Relaxed structures from a DFT study of one CH4 molecule in hydrogenated amorphous silicon carbonitride (SiCN:H) with 39% H (modelled as Si36N22C28H54)

They can include metastable forms, forms that only their symmetry keeps from distorting, and reference structures, such as a clean host or a free molecule. Many lattices were held, and may come from another functional. Learned potentials proposed many of the starting structures, and made any amorphous part.

A cell of the film with one added CH4 (29 C, 58 H, 22 N and 36 Si atoms), relaxed in r2SCAN+rVV10:
145
Lattice="11.5693 0.2679 -0.4327 0.2692 11.4984 0.0281 -0.4302 0.0328 11.6362" pbc="T T T"
C 7.866 11.105 0.102
Si 8.808 1.022 0.303
H 8.266 3.439 0.277
C 5.36 6.922 0.319
N 4.95 3.014 0.381
H 0.446 5.393 0.536
H 0.393 3.492 0.556
H 11.406 8.49 0.717
H 3.551 9.771 0.695
C 0.177 2.448 0.768
Si 3.404 3.706 0.936
C 8.006 2.631 0.981
H 11.011 2.74 1.137
Si 3.661 6.816 1.071
H 6.127 6.836 1.094
C 0.72 8.873 1.119
H 4.775 10.847 1.069
C 5.042 0.282 1.229
Si 1.757 1.537 1.181
Si 0.34 10.702 1.186
C 10.16 0.326 1.544
Si 6.264 3.11 1.546
H 8.595 6.959 1.457
Si 6.971 11.052 1.804
N 1.776 11.447 1.835
H 10.703 1.22 1.883
H 8.57 2.878 1.899
H 6.409 4.542 1.923
C 3.351 5.222 1.956
C 2.895 2.432 2.263
H 4.057 8.94 2.299
H 9.327 5.635 2.402
H 11.574 6.875 2.372
C 8.762 6.569 2.464
C 3.458 8.04 2.486
Si 4.302 1.27 2.597
H 4.269 5.072 2.552
Si 1.645 8.457 2.7
N 6.273 9.799 2.84
H 7.798 6.377 2.942
N 7.78 0.39 2.953
N 5.71 2.237 2.967
H 9.327 7.297 3.05
H 6.865 9.009 3.099
Si 9.675 11.287 3.217
H 9.625 9.799 3.287
Si 2.108 5.487 3.424
C 0.902 6.897 3.359
Si 2.108 11.337 3.515
H 5.615 6.756 3.659
N 1.449 9.782 3.814
Si 2.077 2.662 3.901
N 1.13 4.114 3.904
C 3.911 11.59 3.93
Si 6.864 1.45 3.987
Si 4.284 7.325 4.036
N 1.03 1.267 4.131
Si 5.336 10.383 4.237
H 7.318 3.627 4.255
H 0.596 7.021 4.408
N 7.717 2.774 4.647
N 3.326 5.919 4.647
H 10.767 5.728 4.694
H 1.167 9.496 4.739
N 10.529 11.732 4.785
Si 11.366 1.585 4.893
N 10.491 3.09 4.907
H 5.437 4.416 4.963
C 5.903 0.385 5.158
Si -0.025 4.218 5.244
C 4.741 8.804 5.166
H 9.531 8.642 5.257
C 3.219 2.775 5.436
Si 4.155 1.065 5.461
Si 4.055 4.535 5.496
H 8.592 5.601 5.543
Si 8.949 3.136 5.783
H 3.865 9.101 5.762
H 5.508 8.463 5.879
H 8.333 9.771 5.909
H 6.506 0.224 6.059
C 9.321 9.329 6.084
H 1.522 10.137 6.228
Si 10.648 10.634 6.225
H 0.783 8.516 6.316
C 8.661 4.883 6.368
N 0.933 4.204 6.688
N 0.729 1.444 6.794
H 1.481 5.054 6.832
C 0.783 9.522 6.761
Si 1.901 2.773 6.87
H 7.715 4.918 6.922
N 3.807 0.287 6.951
H 9.458 5.217 7.043
H 9.273 8.737 7.004
H 4.502 10.859 7.009
N 8.521 2.107 7.173
N 4.07 4.937 7.176
H 7.563 2.456 7.322
H 4.192 5.91 7.44
C 10.624 11.506 7.913
H 5.492 2.891 7.964
H 7.173 11.014 7.958
Si 0.324 0.842 8.349
H 2.877 8.645 8.308
Si 8.803 0.931 8.415
Si 4.316 3.723 8.381
Si 1.658 9.506 8.409
Si 3.289 0.778 8.5
C 2.81 2.614 8.483
H 11.322 5.023 8.697
H 0.799 6.124 8.707
N 7.748 11.338 8.732
C 2.044 11.266 8.893
H 10.883 6.687 9.168
H 9.269 8.617 9.187
H 5.569 1.111 9.325
Si 10.899 10.359 9.439
N 0.18 2.172 9.525
C 0.143 5.715 9.481
H 4.654 4.391 9.653
N 0.611 8.89 9.679
C 4.662 0.7 9.776
H 6.65 9.285 9.857
C 9.397 9.372 9.979
H 5.159 11.14 10.003
Si 1.778 2.696 10.052
H 8.509 2.666 10.081
Si 7.768 10.241 10.114
C 8.988 1.679 10.173
Si 10.79 1.839 10.439
H 3.569 9.461 10.642
Si 1.9 11.268 10.723
H 9.659 8.813 10.884
N 1.996 4.075 11.114
Si 1.047 5.535 11.087
C 0.038 11.294 11.089
H 6.339 0.191 11.237
H 5.083 6.147 11.229
Si 1.359 8.522 11.24
C 2.304 1.38 11.257
C 2.749 9.729 11.318
Si 4.14 1.397 11.436
N 1.995 6.933 11.448
H 5.076 7.91 11.441

A cell of the film with one added CH4 (29 C, 58 H, 22 N and 36 Si atoms), relaxed in r2SCAN+rVV10:
145
Lattice="11.5693 0.2679 -0.4327 0.2692 11.4984 0.0281 -0.4302 0.0328 11.6362" pbc="T T T"
C 7.861 11.088 0.094
Si 8.805 1.004 0.297
H 8.277 3.42 0.279
C 5.359 6.915 0.309
N 4.95 3.008 0.371
H 0.451 5.387 0.543
H 0.384 3.481 0.551
H 11.404 8.478 0.703
H 3.55 9.76 0.686
C 0.173 2.436 0.763
Si 3.402 3.696 0.928
C 8.007 2.612 0.977
H 11.008 2.725 1.133
Si 3.661 6.808 1.061
H 6.131 6.837 1.083
C 0.719 8.86 1.11
H 4.77 10.839 1.059
C 5.039 0.274 1.221
Si 1.754 1.527 1.174
Si 0.338 10.69 1.178
C 10.158 0.31 1.537
Si 6.266 3.099 1.537
Si 6.966 11.039 1.796
N 1.774 11.437 1.827
H 10.698 1.206 1.875
H 8.565 2.851 1.9
H 6.42 4.532 1.914
C 3.35 5.213 1.946
C 2.893 2.422 2.255
H 4.05 8.93 2.292
H 11.551 6.874 2.403
H 4.266 5.063 2.544
C 3.454 8.029 2.478
Si 4.3 1.261 2.589
Si 1.641 8.446 2.692
N 6.263 9.79 2.831
N 7.776 0.373 2.946
N 5.709 2.227 2.958
H 6.854 9 3.096
Si 9.672 11.271 3.21
H 9.623 9.783 3.28
Si 2.104 5.477 3.413
C 0.898 6.89 3.363
Si 2.104 11.328 3.507
H 5.617 6.749 3.649
N 1.447 9.772 3.805
Si 2.074 2.652 3.893
N 1.127 4.103 3.891
C 3.907 11.582 3.922
Si 6.861 1.435 3.978
Si 4.284 7.314 4.026
N 1.026 1.257 4.123
Si 5.328 10.374 4.23
H 7.299 3.607 4.266
H 0.624 7.02 4.42
N 7.714 2.754 4.642
N 3.325 5.907 4.635
H 10.752 5.712 4.662
H 1.165 9.486 4.73
N 10.524 11.721 4.779
Si 11.362 1.575 4.886
N 10.486 3.078 4.897
H 5.436 4.405 4.966
C 5.898 0.373 5.149
Si -0.033 4.207 5.227
H 9.515 8.64 5.245
C 4.733 8.793 5.158
C 3.215 2.766 5.428
Si 4.151 1.057 5.453
Si 4.05 4.525 5.489
H 8.542 5.575 5.482
Si 8.945 3.128 5.775
H 3.856 9.09 5.752
H 5.5 8.454 5.873
H 8.328 9.764 5.93
H 6.502 0.215 6.051
C 9.319 9.318 6.082
H 1.518 10.132 6.218
Si 10.646 10.624 6.218
C 8.64 4.884 6.327
H 0.784 8.508 6.309
N 0.926 4.201 6.673
N 0.725 1.438 6.787
H 1.48 5.049 6.804
C 0.782 9.514 6.753
N 3.808 0.284 6.945
Si 1.893 2.769 6.861
H 7.703 4.919 6.896
H 9.439 5.259 6.976
H 9.285 8.717 6.998
H 4.511 10.86 7.008
N 8.533 2.125 7.188
N 4.053 4.937 7.167
H 7.6 2.519 7.379
H 4.167 5.914 7.42
C 10.62 11.497 7.905
H 7.167 11.01 7.951
H 5.507 2.946 8.062
Si 0.32 0.834 8.342
H 2.88 8.643 8.299
Si 8.802 0.924 8.411
Si 4.288 3.75 8.401
Si 1.659 9.499 8.4
Si 3.286 0.776 8.493
C 2.803 2.612 8.476
H 11.265 5.013 8.734
H 0.772 6.072 8.693
N 7.747 11.329 8.723
C 2.042 11.26 8.885
H 10.881 6.699 9.175
H 9.269 8.603 9.177
H 5.567 1.104 9.318
H 7.492 6.473 9.363
Si 10.898 10.348 9.43
N 0.175 2.161 9.521
C 0.12 5.702 9.489
H 8.715 5.186 9.562
H 4.548 4.462 9.667
N 0.611 8.881 9.668
C 4.66 0.694 9.767
H 6.65 9.27 9.842
Si 1.77 2.686 10.046
C 7.831 5.653 10.002
C 9.397 9.359 9.968
H 5.153 11.132 9.994
H 8.504 2.65 10.084
H 7.028 4.917 10.09
Si 7.767 10.227 10.102
C 8.985 1.663 10.171
Si 10.786 1.827 10.434
H 3.568 9.453 10.632
Si 1.899 11.259 10.716
H 9.658 8.8 10.873
H 8.073 6.043 10.993
N 1.988 4.064 11.11
Si 1.041 5.525 11.085
C 0.036 11.283 11.081
H 5.086 6.138 11.225
Si 1.359 8.512 11.229
C 2.301 1.371 11.25
C 2.748 9.72 11.309
H 6.605 11.673 11.256
Si 4.138 1.389 11.428
N 1.994 6.923 11.436
H 5.073 7.9 11.423

A cell of the film with one added CH4 (29 C, 58 H, 22 N and 36 Si atoms), relaxed in r2SCAN+rVV10:
145
Lattice="11.5693 0.2679 -0.4327 0.2692 11.4984 0.0281 -0.4302 0.0328 11.6362" pbc="T T T"
C 7.87 11.095 0.093
H 8.337 6.931 0.218
Si 8.812 1.012 0.294
H 8.268 3.428 0.265
C 5.364 6.92 0.321
N 4.956 3.01 0.374
H 0.392 3.482 0.551
H 0.524 5.37 0.649
H 9.949 6.38 0.747
H 11.413 8.48 0.704
H 3.557 9.759 0.682
C 0.179 2.437 0.76
Si 3.409 3.699 0.93
C 8.01 2.622 0.971
H 11.015 2.727 1.13
Si 3.663 6.812 1.06
H 6.118 6.842 1.11
C 8.998 6.804 1.077
C 0.727 8.861 1.108
H 4.779 10.842 1.058
C 5.047 0.277 1.22
Si 1.762 1.53 1.171
Si 0.345 10.692 1.176
C 10.165 0.316 1.534
Si 6.27 3.103 1.54
H 9.17 7.775 1.55
H 8.531 6.126 1.795
Si 6.974 11.044 1.795
N 1.781 11.441 1.825
H 10.708 1.209 1.873
H 8.578 2.872 1.887
H 6.419 4.535 1.92
C 3.354 5.218 1.946
C 2.899 2.425 2.254
H 4.058 8.934 2.29
H 11.551 6.887 2.433
H 4.273 5.072 2.541
C 3.46 8.034 2.478
Si 4.306 1.264 2.588
Si 1.648 8.451 2.693
N 6.273 9.794 2.831
N 7.783 0.381 2.945
N 5.714 2.23 2.959
H 6.858 8.997 3.087
Si 9.679 11.279 3.208
H 9.628 9.79 3.278
Si 2.111 5.483 3.415
C 0.909 6.899 3.376
Si 2.11 11.333 3.505
H 5.627 6.754 3.646
N 1.451 9.779 3.803
Si 2.08 2.658 3.892
N 1.133 4.109 3.894
C 3.913 11.585 3.921
Si 6.868 1.442 3.978
Si 4.293 7.318 4.025
N 1.032 1.263 4.121
Si 5.337 10.378 4.229
H 7.31 3.618 4.258
H 0.654 7.034 4.437
N 7.72 2.765 4.639
N 3.335 5.911 4.636
H 10.756 5.718 4.664
H 1.16 9.495 4.726
N 10.533 11.725 4.775
Si 11.369 1.581 4.885
N 10.492 3.084 4.9
H 5.444 4.405 4.963
C 5.905 0.378 5.149
Si -0.026 4.214 5.23
H 9.539 8.639 5.239
C 4.743 8.797 5.157
C 3.221 2.771 5.428
Si 4.156 1.061 5.452
Si 4.06 4.53 5.488
H 8.567 5.588 5.526
Si 8.95 3.128 5.775
H 3.865 9.094 5.75
H 5.508 8.458 5.873
H 8.341 9.757 5.913
H 6.506 0.218 6.052
C 9.333 9.317 6.074
H 1.531 10.135 6.216
Si 10.655 10.627 6.214
H 0.794 8.514 6.304
C 8.654 4.877 6.355
N 0.932 4.209 6.678
C 0.793 9.519 6.75
N 0.731 1.444 6.786
H 1.492 5.055 6.801
N 3.809 0.283 6.942
Si 1.899 2.775 6.861
H 7.712 4.906 6.917
H 9.452 5.228 7.019
H 9.297 8.718 6.99
H 4.508 10.857 7.002
N 8.526 2.1 7.166
N 4.067 4.935 7.167
H 7.568 2.45 7.318
H 4.165 5.91 7.432
H 7.187 10.995 7.947
C 10.629 11.499 7.903
H 5.494 2.897 7.961
Si 0.328 0.836 8.34
H 2.887 8.643 8.296
Si 8.808 0.921 8.407
Si 4.314 3.724 8.375
Si 1.667 9.501 8.398
Si 3.292 0.776 8.49
C 2.811 2.612 8.474
H 0.612 5.976 8.734
N 7.753 11.328 8.723
H 11.096 4.992 8.926
C 2.049 11.26 8.884
H 9.273 8.611 9.174
H 5.575 1.107 9.315
H 10.816 6.712 9.312
Si 10.906 10.35 9.427
N 0.184 2.163 9.518
H 4.646 4.395 9.648
C 0.012 5.676 9.599
N 0.617 8.88 9.664
C 4.667 0.698 9.765
H 6.659 9.271 9.85
Si 1.78 2.69 10.044
C 9.406 9.364 9.968
H 5.163 11.137 9.992
H 8.515 2.657 10.074
Si 7.775 10.229 10.106
C 8.992 1.669 10.165
Si 10.794 1.828 10.431
H 3.575 9.454 10.628
Si 1.906 11.26 10.714
H 9.669 8.802 10.869
N 1.998 4.067 11.109
Si 1.04 5.52 11.13
C 0.044 11.283 11.079
C 2.309 1.373 11.248
H 5.102 6.141 11.239
Si 1.364 8.513 11.226
C 2.755 9.72 11.305
H 6.614 11.68 11.255
Si 4.146 1.393 11.427
N 1.999 6.924 11.432
H 5.087 7.906 11.44

A cell of the film with one added CH4 (29 C, 58 H, 22 N and 36 Si atoms), relaxed in r2SCAN+rVV10:
145
Lattice="11.5693 0.2679 -0.4327 0.2692 11.4984 0.0281 -0.4302 0.0328 11.6362" pbc="T T T"
H 5.52 7.884 -0.17
C 7.872 11.104 0.133
Si 8.815 1.021 0.334
H 8.28 3.433 0.308
N 4.96 3.029 0.411
C 5.374 6.932 0.351
H 0.451 5.414 0.549
H 0.395 3.504 0.586
H 11.418 8.499 0.738
H 3.563 9.784 0.726
C 0.183 2.459 0.798
C 8.015 2.628 1.012
Si 3.412 3.718 0.966
Si 3.674 6.828 1.101
H 6.146 6.85 1.124
C 0.732 8.882 1.146
H 4.783 10.861 1.095
Si 1.764 1.549 1.21
H 11.018 2.75 1.169
Si 0.35 10.711 1.215
C 5.051 0.296 1.258
C 10.168 0.329 1.574
Si 6.276 3.119 1.576
Si 6.976 11.06 1.835
H 10.707 1.226 1.911
H 8.578 2.873 1.931
N 1.785 11.459 1.864
H 6.434 4.551 1.954
C 3.359 5.234 1.985
C 2.903 2.443 2.292
H 4.061 8.952 2.332
H 11.562 6.895 2.431
C 3.465 8.05 2.517
Si 4.31 1.282 2.626
H 4.275 5.082 2.584
Si 1.652 8.467 2.73
N 6.272 9.811 2.87
N 7.787 0.394 2.985
N 5.718 2.248 2.997
H 6.862 9.021 3.134
Si 9.682 11.291 3.247
H 9.631 9.803 3.316
C 0.906 6.911 3.397
Si 2.112 5.498 3.45
Si 2.114 11.349 3.543
H 5.626 6.769 3.692
N 1.457 9.794 3.842
C 3.647 0.104 3.932
Si 2.083 2.673 3.929
N 1.135 4.123 3.927
Si 6.871 1.456 4.017
Si 4.292 7.335 4.066
N 1.036 1.277 4.161
H 7.314 3.631 4.298
Si 5.338 10.395 4.268
H 0.625 7.039 4.452
N 7.722 2.778 4.682
H 10.758 5.729 4.7
N 3.331 5.929 4.673
H 1.17 9.51 4.766
N 10.537 11.737 4.816
Si 11.372 1.594 4.923
N 10.494 3.095 4.935
H 5.442 4.428 5.005
C 5.908 0.394 5.188
C 4.741 8.816 5.197
Si -0.025 4.225 5.264
H 9.549 8.653 5.277
Si 4.16 1.079 5.49
C 3.224 2.787 5.465
Si 4.057 4.548 5.527
H 8.559 5.598 5.552
Si 8.954 3.144 5.815
H 3.863 9.113 5.79
H 5.506 8.477 5.915
H 8.348 9.763 5.959
H 6.511 0.235 6.089
C 9.343 9.327 6.115
H 0.802 8.53 6.346
H 1.536 10.153 6.256
Si 10.661 10.641 6.255
C 8.656 4.895 6.386
N 0.932 4.217 6.709
N 0.735 1.457 6.824
H 1.48 5.068 6.847
C 0.799 9.536 6.79
Si 1.903 2.789 6.897
N 3.816 0.304 6.982
H 7.719 4.925 6.956
H 9.455 5.257 7.043
H 9.311 8.722 7.028
H 4.518 10.879 7.045
N 8.535 2.126 7.215
N 4.057 4.959 7.204
H 7.588 2.495 7.384
H 4.148 5.936 7.462
C 10.633 11.514 7.943
H 7.18 11.02 7.989
H 5.508 2.953 8.056
H 2.894 8.663 8.339
Si 0.331 0.854 8.38
Si 8.811 0.936 8.447
Si 4.303 3.763 8.428
Si 1.673 9.521 8.439
Si 3.297 0.798 8.53
C 2.812 2.632 8.513
H 0.85 6.137 8.728
N 7.756 11.342 8.761
C 2.054 11.282 8.924
H -0.218 4.779 9.134
H 10.922 6.715 9.167
H 9.285 8.637 9.199
H 5.579 1.129 9.355
C 0.177 5.735 9.493
H 7.984 6.494 9.465
Si 10.912 10.369 9.469
N 0.183 2.184 9.557
H 4.591 4.46 9.697
N 0.626 8.903 9.707
C 4.671 0.718 9.804
H 8.92 5.013 9.787
H 6.663 9.283 9.883
H 7.143 5.014 9.989
C 9.411 9.379 10.003
H 5.167 11.157 10.029
Si 1.781 2.708 10.083
H 8.506 2.66 10.117
C 8.056 5.606 10.096
Si 7.778 10.242 10.143
C 8.994 1.678 10.206
Si 10.794 1.848 10.471
H 3.583 9.477 10.672
Si 1.911 11.281 10.754
H 9.672 8.804 10.897
N 2.002 4.086 11.146
Si 1.06 5.55 11.109
H 8.171 5.911 11.138
C 0.048 11.305 11.119
H 6.347 0.19 11.266
C 2.312 1.393 11.287
H 5.097 6.155 11.265
Si 1.374 8.534 11.268
C 2.762 9.743 11.348
Si 4.15 1.412 11.465
N 2.011 6.945 11.474

A cell of the film with one added CH4 (29 C, 58 H, 22 N and 36 Si atoms), relaxed in r2SCAN+rVV10:
145
Lattice="11.5693 0.2679 -0.4327 0.2692 11.4984 0.0281 -0.4302 0.0328 11.6362" pbc="T T T"
C 7.899 11.112 0.035
Si 8.839 1.026 0.227
H 8.292 3.441 0.188
C 5.392 6.917 0.23
N 4.977 3.018 0.299
H 0.414 3.487 0.469
H 0.492 5.394 0.482
H 11.437 8.485 0.629
H 3.584 9.768 0.612
C 0.201 2.442 0.683
C 8.036 2.637 0.897
Si 3.429 3.705 0.852
Si 3.693 6.814 0.986
H 6.166 6.851 1.002
C 0.75 8.868 1.035
H 4.804 10.851 0.989
C 5.07 0.288 1.147
Si 1.783 1.535 1.097
H 11.036 2.734 1.053
Si 0.368 10.698 1.104
C 10.19 0.325 1.466
Si 6.292 3.115 1.463
Si 6.999 11.062 1.728
N 1.805 11.445 1.75
H 10.737 1.215 1.809
H 8.601 2.892 1.813
H 6.443 4.548 1.841
C 3.375 5.221 1.87
C 2.919 2.432 2.178
H 4.08 8.939 2.216
H 11.577 6.887 2.325
C 3.485 8.036 2.4
Si 4.329 1.276 2.514
H 4.29 5.068 2.471
Si 1.672 8.453 2.618
N 6.298 9.809 2.76
N 7.807 0.4 2.878
N 5.736 2.245 2.885
H 6.893 9.023 3.028
Si 9.699 11.284 3.136
H 9.635 9.795 3.196
Si 2.128 5.486 3.337
C 0.923 6.9 3.287
Si 2.136 11.336 3.429
H 5.647 6.76 3.584
N 1.482 9.78 3.73
Si 2.1 2.66 3.816
N 1.151 4.111 3.816
C 3.937 11.596 3.845
Si 6.888 1.459 3.91
N 1.056 1.262 4.046
Si 4.311 7.326 3.951
H 7.347 3.64 4.182
Si 5.357 10.39 4.154
H 0.648 7.028 4.344
N 7.732 2.784 4.579
H 10.765 5.707 4.583
N 3.348 5.919 4.557
H 1.198 9.497 4.655
N 10.56 11.715 4.702
Si 11.392 1.572 4.808
N 10.511 3.07 4.815
H 5.46 4.429 4.939
C 5.925 0.391 5.078
Si -0.013 4.205 5.148
H 9.561 8.651 5.139
C 4.753 8.813 5.076
Si 4.176 1.069 5.379
C 3.236 2.775 5.353
Si 4.06 4.541 5.425
H 8.606 5.593 5.563
Si 8.979 3.114 5.707
H 3.872 9.111 5.664
H 5.512 8.477 5.797
H 8.373 9.713 5.916
H 6.528 0.227 5.979
C 9.383 9.293 6.008
H 1.565 10.135 6.147
Si 10.686 10.62 6.142
H 0.829 8.512 6.232
C 8.732 4.843 6.351
N 0.938 4.198 6.598
N 0.75 1.435 6.711
H 1.489 5.047 6.738
C 0.826 9.518 6.678
Si 1.914 2.771 6.786
N 3.826 0.288 6.867
H 9.411 8.658 6.901
H 4.516 10.857 6.922
H 7.827 4.849 6.969
H 9.568 5.156 6.988
N 8.534 2.055 7.07
N 4.017 4.948 7.102
H 6.318 6.567 7.127
H 7.561 2.374 7.186
H 4.136 5.922 7.363
H 7.143 8.051 7.663
C 10.652 11.489 7.833
H 5.506 2.941 7.884
H 7.183 10.995 7.897
C 6.463 7.252 7.964
H 2.912 8.641 8.233
Si 0.349 0.832 8.267
Si 8.826 0.906 8.334
Si 4.311 3.744 8.305
H 5.507 7.688 8.268
Si 1.692 9.501 8.33
Si 3.314 0.779 8.418
C 2.825 2.611 8.4
H 0.779 6.088 8.628
H 11.3 5.007 8.67
N 7.773 11.315 8.661
H 6.893 6.71 8.81
C 2.073 11.261 8.813
H 10.887 6.683 9.119
H 9.28 8.622 9.097
H 5.594 1.131 9.239
N 0.201 2.164 9.441
C 0.139 5.703 9.426
Si 10.928 10.347 9.359
H 4.637 4.421 9.576
N 0.642 8.882 9.596
C 4.692 0.709 9.69
H 6.667 9.293 9.843
C 9.424 9.361 9.902
H 5.2 11.15 9.913
Si 1.798 2.691 9.969
H 8.533 2.656 9.989
C 9.013 1.669 10.088
Si 7.797 10.235 10.057
Si 10.813 1.831 10.355
H 3.601 9.462 10.557
Si 1.929 11.264 10.643
H 9.691 8.785 10.793
N 2.018 4.071 11.031
Si 1.073 5.532 11.015
C 0.065 11.287 11.006
H 6.373 0.191 11.16
C 2.33 1.378 11.174
H 5.116 6.132 11.153
Si 1.392 8.518 11.157
C 2.781 9.727 11.235
H 5.099 7.896 11.333
Si 4.168 1.4 11.352
N 2.029 6.929 11.358

A cell of the film with one added CH4 (29 C, 58 H, 22 N and 36 Si atoms), relaxed in r2SCAN+rVV10:
145
Lattice="11.5693 0.2679 -0.4327 0.2692 11.4984 0.0281 -0.4302 0.0328 11.6362" pbc="T T T"
H 5.497 7.914 -0.16
C 7.856 11.093 0.123
H 8.233 3.439 0.228
Si 8.786 1.026 0.287
N 4.933 3.063 0.38
H 0.383 5.449 0.406
C 5.355 6.96 0.359
H 0.356 3.515 0.518
C 0.149 2.47 0.743
H 11.387 8.522 0.686
H 3.549 9.817 0.707
C 7.984 2.644 0.95
Si 3.381 3.745 0.93
H 10.99 2.764 1.119
Si 3.646 6.848 1.087
H 6.118 6.887 1.141
C 0.703 8.9 1.105
H 4.778 10.897 1.06
C 5.041 0.335 1.223
Si 1.738 1.571 1.163
Si 0.324 10.729 1.176
C 10.139 0.345 1.537
Si 6.253 3.148 1.538
Si 6.959 11.099 1.825
N 1.761 11.48 1.816
H 10.674 1.244 1.875
H 8.569 2.904 1.852
H 6.429 4.579 1.914
C 3.317 5.254 1.961
C 2.871 2.468 2.249
H 3.999 8.982 2.31
H 11.502 6.919 2.37
C 3.405 8.077 2.485
Si 4.288 1.32 2.588
H 4.222 5.091 2.573
Si 1.598 8.486 2.695
N 6.246 9.851 2.856
N 7.767 0.452 2.974
N 5.696 2.29 2.968
H 6.811 9.035 3.093
Si 9.653 11.307 3.216
H 9.56 9.819 3.265
Si 2.048 5.517 3.412
C 0.839 6.929 3.351
Si 2.089 11.369 3.494
H 5.527 6.807 3.636
N 1.419 9.82 3.8
C 3.619 0.14 3.885
Si 2.044 2.693 3.882
N 1.076 4.132 3.873
Si 6.843 1.516 4.009
Si 4.209 7.371 4.038
N 1.011 1.29 4.113
H 7.387 3.712 4.241
Si 5.296 10.432 4.239
H 0.546 7.048 4.404
H 10.661 5.691 4.627
N 3.25 5.961 4.646
N 7.664 2.855 4.721
H 1.063 9.57 4.709
N 10.546 11.709 4.769
Si 11.354 1.578 4.875
N 10.445 3.054 4.873
H 5.362 4.449 4.925
H 8.059 6.437 5.001
C 5.87 0.435 5.161
Si -0.095 4.202 5.202
H 7.023 7.864 5.178
H 9.589 8.659 5.218
C 4.593 8.881 5.157
Si 4.117 1.112 5.45
C 3.172 2.813 5.423
Si 3.993 4.577 5.481
C 7.336 6.936 5.649
H 3.64 9.227 5.584
Si 8.95 3.047 5.848
H 6.478 6.278 5.792
H 5.22 8.576 6.006
H 8.407 9.697 6.028
H 6.456 0.252 6.068
C 9.424 9.294 6.093
H 1.589 10.153 6.222
Si 10.696 10.632 6.218
H 0.852 8.536 6.309
H 9.39 5.492 6.464
N 0.862 4.21 6.648
H 7.798 7.151 6.611
N 0.701 1.452 6.786
H 1.389 5.073 6.791
C 0.844 9.543 6.752
N 3.76 0.328 6.933
Si 1.854 2.798 6.852
C 8.992 4.577 6.899
N 8.42 1.839 7.043
H 7.414 2.051 7.046
H 9.482 8.656 6.981
H 4.411 10.881 6.977
N 4.019 4.984 7.158
H 7.998 4.779 7.314
H 4.099 5.96 7.426
H 9.646 4.3 7.736
H 5.451 2.943 7.926
C 10.636 11.483 7.915
H 7.179 10.878 7.988
Si 0.314 0.848 8.347
H 2.92 8.685 8.332
Si 8.771 0.838 8.404
Si 4.278 3.768 8.358
Si 1.69 9.532 8.414
Si 3.276 0.825 8.491
C 2.775 2.655 8.465
H 1.012 6.217 8.665
N 7.736 11.238 8.759
H -0.048 4.824 8.949
C 2.048 11.296 8.897
H 11.006 6.731 8.976
H 9.272 8.627 9.16
H 5.569 1.171 9.313
C 0.289 5.779 9.361
Si 10.914 10.354 9.438
N 0.157 2.19 9.512
H 4.62 4.429 9.633
N 0.638 8.907 9.676
C 4.661 0.759 9.76
H 6.675 9.198 9.947
H 8.454 2.632 10.029
Si 1.755 2.726 10.04
C 9.424 9.342 9.986
H 5.159 11.197 9.981
C 8.959 1.659 10.138
Si 7.78 10.177 10.166
Si 10.761 1.848 10.418
H 3.575 9.501 10.657
Si 1.896 11.298 10.725
H 9.715 8.737 10.849
Si 1.057 5.58 11.03
N 1.978 4.106 11.104
C 0.029 11.313 11.079
C 2.295 1.416 11.246
Si 1.369 8.552 11.244
H 5.093 6.185 11.274
C 2.751 9.767 11.329
H 6.592 11.643 11.26
Si 4.134 1.446 11.426
N 2.001 6.963 11.449
